Relaxed crystal structures

RbSrFe4P4 (P4/mmm), relaxed in r2SCAN:
{"group": "P4/mmm", "cell": {"a": 3.853, "c": 12.898}, "sites": [["Rb", "1a", 0, 0, 0], ["Sr", "1d", 0.5, 0.5, 0.5], ["Fe", "4i", 0, 0.5, 0.2681], ["P", "2g", 0, 0, 0.3652], ["P", "2h", 0.5, 0.5, 0.1741]]}

SrFe2Si2 (I4/mmm), relaxed in r2SCAN:
{"group": "I4/mmm", "cell": {"a": 4.136, "c": 10.387}, "sites": [["Sr", "2a", 0, 0, 0], ["Fe", "4d", 0, 0.5, 0.25], ["Si", "4e", 0, 0, 0.3503]]}

Sr2Fe3Al9 (Cmcm), relaxed in r2SCAN:
{"group": "Cmcm", "cell": {"a": 12.988, "b": 7.731, "c": 9.977}, "sites": [["Sr", "8g", 0.3392, 0.3368, 0.25], ["Fe", "8e", 0.3277, 0, 0], ["Fe", "4a", 0, 0, 0], ["Al", "8g", 0.103, 0.442, 0.25], ["Al", "4c", 0, 0.1408, 0.25], ["Al", "8f", 0, 0.3426, 0.5426], ["Al", "16h", 0.1626, 0.1768, 0.0643]]}

SrFe2Al4Si2 (P4/mmm), relaxed in r2SCAN:
{"group": "P4/mmm", "cell": {"a": 4.148, "c": 8.465}, "sites": [["Sr", "1a", 0, 0, 0], ["Fe", "1b", 0, 0, 0.5], ["Fe", "1d", 0.5, 0.5, 0.5], ["Al", "4i", 0, 0.5, 0.3378], ["Si", "2h", 0.5, 0.5, 0.1485]]}

Sr2Hf2Ta3Fe4Sb5S2 (I-4m2), relaxed in r2SCAN:
{"group": "I-4m2", "cell": {"a": 4.196, "c": 41.744}, "sites": [["Ta", "2a", 0, 0, 0], ["Sb", "2b", 0, 0, 0.5], ["Sb", "4e", 0, 0, 0.0711], ["Hf", "4e", 0, 0, 0.1449], ["S", "4e", 0, 0, 0.2113], ["Sr", "4e", 0, 0, 0.2843], ["Sb", "4e", 0, 0, 0.3598], ["Ta", "4e", 0, 0, 0.4296], ["Fe", "4f", 0, 0.5, 0.0353], ["Fe", "4f", 0, 0.5, 0.8943]]}

Sr2Ti2Ta3Fe4Sb5S2 (I-4m2), relaxed in r2SCAN:
{"group": "I-4m2", "cell": {"a": 4.171, "c": 41.58}, "sites": [["Ta", "2a", 0, 0, 0], ["Sb", "2b", 0, 0, 0.5], ["Sb", "4e", 0, 0, 0.0717], ["Ti", "4e", 0, 0, 0.1439], ["S", "4e", 0, 0, 0.2105], ["Sr", "4e", 0, 0, 0.284], ["Sb", "4e", 0, 0, 0.3591], ["Ta", "4e", 0, 0, 0.4292], ["Fe", "4f", 0, 0.5, 0.0356], ["Fe", "4f", 0, 0.5, 0.8934]]}

Sr4Hf2Ta9Fe10Sb11S4 (I-4m2), relaxed in r2SCAN:
{"group": "I-4m2", "cell": {"a": 4.193, "c": 89.347}, "sites": [["Ta", "2a", 0, 0, 0], ["Sb", "2b", 0, 0, 0.5], ["Sb", "4e", 0, 0, 0.033], ["Ta", "4e", 0, 0, 0.0661], ["Sb", "4e", 0, 0, 0.099], ["Ta", "4e", 0, 0, 0.132], ["Sb", "4e", 0, 0, 0.1646], ["Sr", "4e", 0, 0, 0.1999], ["S", "4e", 0, 0, 0.2333], ["Sr", "4e", 0, 0, 0.2671], ["S", "4e", 0, 0, 0.302], ["Hf", "4e", 0, 0, 0.3331], ["Sb", "4e", 0, 0, 0.3676], ["Ta", "4e", 0, 0, 0.4008], ["Sb", "4e", 0, 0, 0.4339], ["Ta", "4e", 0, 0, 0.467], ["Fe", "4f", 0, 0.5, 0.0165], ["Fe", "4f", 0, 0.5, 0.9504], ["Fe", "4f", 0, 0.5, 0.0826], ["Fe", "4f", 0, 0.5, 0.8844], ["Fe", "4f", 0, 0.5, 0.1485]]}

Sr2Sc2Ta3Fe2Co2Sb5S2 (I-4m2), relaxed in r2SCAN:
{"group": "I-4m2", "cell": {"a": 4.203, "c": 41.924}, "sites": [["Ta", "2a", 0, 0, 0], ["Sb", "2b", 0, 0, 0.5], ["Sb", "4e", 0, 0, 0.0708], ["Sc", "4e", 0, 0, 0.1458], ["S", "4e", 0, 0, 0.212], ["Sr", "4e", 0, 0, 0.2845], ["Sb", "4e", 0, 0, 0.3606], ["Ta", "4e", 0, 0, 0.4301], ["Fe", "4f", 0, 0.5, 0.0351], ["Co", "4f", 0, 0.5, 0.8968]]}

Sr2Ta5Fe4Co2Sb5S2 (I-4m2), relaxed in r2SCAN:
{"group": "I-4m2", "cell": {"a": 4.198, "c": 41.845}, "sites": [["Ta", "2a", 0, 0, 0], ["Sb", "2b", 0, 0, 0.5], ["Sb", "4e", 0, 0, 0.0705], ["Ta", "4e", 0, 0, 0.1414], ["S", "4e", 0, 0, 0.2067], ["Sr", "4e", 0, 0, 0.281], ["Sb", "4e", 0, 0, 0.3593], ["Ta", "4e", 0, 0, 0.4295], ["Fe", "4f", 0, 0.5, 0.0353], ["Fe", "4f", 0, 0.5, 0.8945], ["Co", "4f", 0, 0.5, 0.1725]]}

Sr5Hf2Ta11Fe8Ru4Sb13S5 (P-4m2), relaxed in r2SCAN:
{"group": "P-4m2", "cell": {"a": 4.237, "c": 54.268}, "sites": [["Ta", "1a", 0, 0, 0], ["Sb", "1b", 0.5, 0.5, 0], ["Sb", "2e", 0, 0, 0.0582], ["Ta", "2f", 0.5, 0.5, 0.0583], ["Ta", "2e", 0, 0, 0.1165], ["Sb", "2f", 0.5, 0.5, 0.1165], ["Sb", "2e", 0, 0, 0.1706], ["Ta", "2f", 0.5, 0.5, 0.1706], ["Ta", "2e", 0, 0, 0.2248], ["Sb", "2f", 0.5, 0.5, 0.2246], ["Sb", "2e", 0, 0, 0.2791], ["Ta", "2f", 0.5, 0.5, 0.2784], ["Hf", "2e", 0, 0, 0.3355], ["Sb", "2f", 0.5, 0.5, 0.3319], ["S", "2e", 0, 0, 0.3867], ["Sr", "2f", 0.5, 0.5, 0.3897], ["Sr", "2e", 0, 0, 0.4441], ["S", "2f", 0.5, 0.5, 0.4445], ["S", "1d", 0, 0, 0.5], ["Sr", "1c", 0.5, 0.5, 0.5], ["Ru", "2g", 0, 0.5, 0.0291], ["Ru", "2g", 0, 0.5, 0.9127], ["Fe", "2g", 0, 0.5, 0.1435], ["Fe", "2g", 0, 0.5, 0.8024], ["Fe", "2g", 0, 0.5, 0.2517], ["Fe", "2g", 0, 0.5, 0.6945]]}

Sr2Mg2Ta3Fe2Ni2Sb5S2 (I-4m2), relaxed in r2SCAN:
{"group": "I-4m2", "cell": {"a": 4.213, "c": 42.218}, "sites": [["Ta", "2a", 0, 0, 0], ["Sb", "2b", 0, 0, 0.5], ["Sb", "4e", 0, 0, 0.0703], ["Mg", "4e", 0, 0, 0.1497], ["S", "4e", 0, 0, 0.213], ["Sr", "4e", 0, 0, 0.285], ["Sb", "4e", 0, 0, 0.361], ["Ta", "4e", 0, 0, 0.4306], ["Fe", "4f", 0, 0.5, 0.0349], ["Ni", "4f", 0, 0.5, 0.8974]]}

Sr2Mg2Ta3Fe2Ni2Sb3As2S2 (I-4m2), relaxed in r2SCAN:
{"group": "I-4m2", "cell": {"a": 4.18, "c": 41.021}, "sites": [["Ta", "2a", 0, 0, 0], ["Sb", "2b", 0, 0, 0.5], ["Sb", "4e", 0, 0, 0.0722], ["Mg", "4e", 0, 0, 0.1493], ["S", "4e", 0, 0, 0.2124], ["Sr", "4e", 0, 0, 0.2871], ["As", "4e", 0, 0, 0.3608], ["Ta", "4e", 0, 0, 0.4277], ["Fe", "4f", 0, 0.5, 0.0361], ["Ni", "4f", 0, 0.5, 0.8937]]}

Sr8Zr2Ta19Fe19Co2Sb21S8 (Imm2), relaxed in r2SCAN:
{"group": "Imm2", "cell": {"a": 4.194, "b": 122.578, "c": 5.941}, "sites": [["Ta", "2a", 0, 0, 0], ["Sb", "2a", 0, 0, 0.4996], ["Fe", "2b", 0, 0.5, 0.7503], ["Ta", "4d", 0, 0.483, 0], ["Sb", "4d", 0, 0.483, 0.4996], ["Fe", "4d", 0, 0.017, 0.7503], ["Ta", "4d", 0, 0.034, 0], ["Sb", "4d", 0, 0.034, 0.4996], ["Fe", "4d", 0, 0.466, 0.7503], ["Ta", "4d", 0, 0.449, 0], ["Sb", "4d", 0, 0.449, 0.4996], ["Fe", "4d", 0, 0.051, 0.7503], ["Ta", "4d", 0, 0.068, 0], ["Sb", "4d", 0, 0.068, 0.4996], ["Fe", "4d", 0, 0.432, 0.7503], ["Ta", "4d", 0, 0.415, 0], ["Sb", "4d", 0, 0.415, 0.4996], ["Fe", "4d", 0, 0.085, 0.7503], ["Ta", "4d", 0, 0.1021, 0], ["Sb", "4d", 0, 0.102, 0.4996], ["Fe", "4d", 0, 0.3979, 0.7503], ["Ta", "4d", 0, 0.381, 0], ["Sb", "4d", 0, 0.3809, 0.4996], ["Fe", "4d", 0, 0.119, 0.7502], ["Ta", "4d", 0, 0.1361, -0.0003], ["Sb", "4d", 0, 0.136, 0.499], ["Fe", "4d", 0, 0.3639, 0.7503], ["Ta", "4d", 0, 0.3469, -0.0005], ["Sb", "4d", 0, 0.3469, 0.4975], ["Fe", "4d", 0, 0.1529, 0.7502], ["Zr", "4d", 0, 0.1712, 0.0035], ["Sb", "4d", 0, 0.17, 0.5088], ["Co", "4d", 0, 0.3305, 0.7534], ["Sr", "4d", 0, 0.3103, 0.0654], ["S", "4d", 0, 0.3135, 0.5602], ["Sr", "4d", 0, 0.2053, 0.0632], ["S", "4d", 0, 0.2068, 0.5625], ["Sr", "4d", 0, 0.276, 0.0625], ["S", "4d", 0, 0.2769, 0.5623], ["Sr", "4d", 0, 0.2409, 0.0623], ["S", "4d", 0, 0.2415, 0.5623]]}

Sr8Zr2Ta19Fe14Co7Sn5Sb16S8 (Imm2), relaxed in r2SCAN:
{"group": "Imm2", "cell": {"a": 4.195, "b": 122.587, "c": 5.942}, "sites": [["Ta", "2a", 0, 0, 0], ["Sn", "2a", 0, 0, 0.4995], ["Co", "2b", 0, 0.5, 0.7503], ["Ta", "4d", 0, 0.483, -0.0001], ["Sn", "4d", 0, 0.483, 0.4996], ["Co", "4d", 0, 0.017, 0.75], ["Ta", "4d", 0, 0.034, 0.0009], ["Sn", "4d", 0, 0.0341, 0.5018], ["Co", "4d", 0, 0.4659, 0.7497], ["Ta", "4d", 0, 0.449, 0.0098], ["Sb", "4d", 0, 0.4489, 0.5079], ["Fe", "4d", 0, 0.0511, 0.7617], ["Ta", "4d", 0, 0.0681, 0.0113], ["Sb", "4d", 0, 0.0681, 0.5105], ["Fe", "4d", 0, 0.432, 0.7615], ["Ta", "4d", 0, 0.4149, 0.011], ["Sb", "4d", 0, 0.4149, 0.5106], ["Fe", "4d", 0, 0.0851, 0.7613], ["Ta", "4d", 0, 0.1021, 0.0111], ["Sb", "4d", 0, 0.1021, 0.5106], ["Fe", "4d", 0, 0.3979, 0.7615], ["Ta", "4d", 0, 0.3809, 0.0112], ["Sb", "4d", 0, 0.3809, 0.5107], ["Fe", "4d", 0, 0.1191, 0.7614], ["Ta", "4d", 0, 0.1361, 0.0108], ["Sb", "4d", 0, 0.136, 0.5101], ["Fe", "4d", 0, 0.3639, 0.7615], ["Ta", "4d", 0, 0.3469, 0.0106], ["Sb", "4d", 0, 0.3469, 0.5086], ["Fe", "4d", 0, 0.1529, 0.7614], ["Zr", "4d", 0, 0.1713, 0.0146], ["Sb", "4d", 0, 0.17, 0.5199], ["Co", "4d", 0, 0.3305, 0.7646], ["Sr", "4d", 0, 0.3103, 0.0765], ["S", "4d", 0, 0.3135, 0.5713], ["Sr", "4d", 0, 0.2053, 0.0742], ["S", "4d", 0, 0.2068, 0.5735], ["Sr", "4d", 0, 0.276, 0.0734], ["S", "4d", 0, 0.2769, 0.5732], ["Sr", "4d", 0, 0.2409, 0.0732], ["S", "4d", 0, 0.2415, 0.5732]]}

Sr8Zr2Ta19Fe14Co2Ir5Ge5Sb16S8 (Imm2), relaxed in r2SCAN:
{"group": "Imm2", "cell": {"a": 4.203, "b": 122.861, "c": 5.957}, "sites": [["Ta", "2a", 0, 0, 0], ["Ge", "2a", 0, 0, 0.5035], ["Ir", "2b", 0, 0.5, 0.7518], ["Ta", "4d", 0, 0.4827, 0.0011], ["Ge", "4d", 0, 0.4827, 0.5036], ["Ir", "4d", 0, 0.0173, 0.752], ["Ta", "4d", 0, 0.0346, -0.0039], ["Ge", "4d", 0, 0.0352, 0.5127], ["Ir", "4d", 0, 0.4656, 0.7549], ["Ta", "4d", 0, 0.4484, 0.0107], ["Sb", "4d", 0, 0.4477, 0.4992], ["Fe", "4d", 0, 0.0516, 0.7542], ["Ta", "4d", 0, 0.0689, 0.0065], ["Sb", "4d", 0, 0.0687, 0.5052], ["Fe", "4d", 0, 0.4312, 0.7564], ["Ta", "4d", 0, 0.4143, 0.0061], ["Sb", "4d", 0, 0.4142, 0.5052], ["Fe", "4d", 0, 0.0857, 0.7565], ["Ta", "4d", 0, 0.1027, 0.0061], ["Sb", "4d", 0, 0.1026, 0.5053], ["Fe", "4d", 0, 0.3973, 0.7565], ["Ta", "4d", 0, 0.3804, 0.0061], ["Sb", "4d", 0, 0.3804, 0.5054], ["Fe", "4d", 0, 0.1196, 0.7565], ["Ta", "4d", 0, 0.1366, 0.0058], ["Sb", "4d", 0, 0.1365, 0.5047], ["Fe", "4d", 0, 0.3634, 0.7566], ["Ta", "4d", 0, 0.3465, 0.0056], ["Sb", "4d", 0, 0.3465, 0.5033], ["Fe", "4d", 0, 0.1532, 0.7565], ["Zr", "4d", 0, 0.1715, 0.0095], ["Sb", "4d", 0, 0.1703, 0.5145], ["Co", "4d", 0, 0.3302, 0.7596], ["Sr", "4d", 0, 0.3101, 0.0714], ["S", "4d", 0, 0.3132, 0.5659], ["Sr", "4d", 0, 0.2054, 0.069], ["S", "4d", 0, 0.2069, 0.5682], ["Sr", "4d", 0, 0.2759, 0.0682], ["S", "4d", 0, 0.2768, 0.568], ["Sr", "4d", 0, 0.2409, 0.068], ["S", "4d", 0, 0.2416, 0.568]]}

Sr8Zr2Ta19Fe19Co2Sb21S8 (P3m1), relaxed in r2SCAN:
{"group": "P3m1", "cell": {"a": 4.193, "c": 100.648}, "sites": [["Ta", "1a", 0, 0, 0], ["Ta", "1b", "1/3", "2/3", 0.0341], ["Ta", "1c", "2/3", "1/3", 0.0679], ["Ta", "1a", 0, 0, 0.1017], ["Ta", "1b", "1/3", "2/3", 0.1356], ["Ta", "1c", "2/3", "1/3", 0.1694], ["Ta", "1a", 0, 0, 0.2032], ["Ta", "1b", "1/3", "2/3", 0.2371], ["Ta", "1c", "2/3", "1/3", 0.2709], ["Ta", "1a", 0, 0, 0.3047], ["Ta", "1b", "1/3", "2/3", 0.3385], ["Ta", "1c", "2/3", "1/3", 0.3724], ["Ta", "1a", 0, 0, 0.4062], ["Ta", "1b", "1/3", "2/3", 0.44], ["Ta", "1c", "2/3", "1/3", 0.4739], ["Ta", "1a", 0, 0, 0.5077], ["Ta", "1b", "1/3", "2/3", 0.5415], ["Ta", "1c", "2/3", "1/3", 0.5754], ["Ta", "1a", 0, 0, 0.6094], ["Zr", "1b", "1/3", "2/3", 0.6434], ["Zr", "1c", "2/3", "1/3", 0.6797], ["Co", "1c", "2/3", "1/3", 0.9928], ["Fe", "1a", 0, 0, 0.0256], ["Fe", "1b", "1/3", "2/3", 0.0594], ["Fe", "1c", "2/3", "1/3", 0.0932], ["Fe", "1a", 0, 0, 0.1271], ["Fe", "1b", "1/3", "2/3", 0.1609], ["Fe", "1c", "2/3", "1/3", 0.1947], ["Fe", "1a", 0, 0, 0.2286], ["Fe", "1b", "1/3", "2/3", 0.2624], ["Fe", "1c", "2/3", "1/3", 0.2962], ["Fe", "1a", 0, 0, 0.33], ["Fe", "1b", "1/3", "2/3", 0.3639], ["Fe", "1c", "2/3", "1/3", 0.3977], ["Fe", "1a", 0, 0, 0.4315], ["Fe", "1b", "1/3", "2/3", 0.4654], ["Fe", "1c", "2/3", "1/3", 0.4992], ["Fe", "1a", 0, 0, 0.533], ["Fe", "1b", "1/3", "2/3", 0.5668], ["Fe", "1c", "2/3", "1/3", 0.6006], ["Fe", "1a", 0, 0, 0.6347], ["Co", "1b", "1/3", "2/3", 0.6707], ["Sb", "1b", "1/3", "2/3", 0.9824], ["Sb", "1c", "2/3", "1/3", 0.0174], ["Sb", "1a", 0, 0, 0.051], ["Sb", "1b", "1/3", "2/3", 0.0848], ["Sb", "1c", "2/3", "1/3", 0.1187], ["Sb", "1a", 0, 0, 0.1525], ["Sb", "1b", "1/3", "2/3", 0.1863], ["Sb", "1c", "2/3", "1/3", 0.2202], ["Sb", "1a", 0, 0, 0.254], ["Sb", "1b", "1/3", "2/3", 0.2878], ["Sb", "1c", "2/3", "1/3", 0.3217], ["Sb", "1a", 0, 0, 0.3555], ["Sb", "1b", "1/3", "2/3", 0.3893], ["Sb", "1c", "2/3", "1/3", 0.4231], ["Sb", "1a", 0, 0, 0.457], ["Sb", "1b", "1/3", "2/3", 0.4908], ["Sb", "1c", "2/3", "1/3", 0.5246], ["Sb", "1a", 0, 0, 0.5585], ["Sb", "1b", "1/3", "2/3", 0.5923], ["Sb", "1c", "2/3", "1/3", 0.6259], ["Sb", "1a", 0, 0, 0.661], ["S", "1b", "1/3", "2/3", 0.6931], ["Sr", "1a", 0, 0, 0.7113], ["S", "1c", "2/3", "1/3", 0.7284], ["Sr", "1b", "1/3", "2/3", 0.7462], ["S", "1a", 0, 0, 0.7635], ["Sr", "1c", "2/3", "1/3", 0.7813], ["S", "1b", "1/3", "2/3", 0.7993], ["Sr", "1c", "2/3", "1/3", 0.8177], ["S", "1a", 0, 0, 0.8358], ["Sr", "1c", "2/3", "1/3", 0.8542], ["S", "1b", "1/3", "2/3", 0.8716], ["Sr", "1a", 0, 0, 0.8894], ["S", "1c", "2/3", "1/3", 0.9068], ["Sr", "1b", "1/3", "2/3", 0.9245], ["S", "1a", 0, 0, 0.942], ["Sr", "1c", "2/3", "1/3", 0.9595]]}
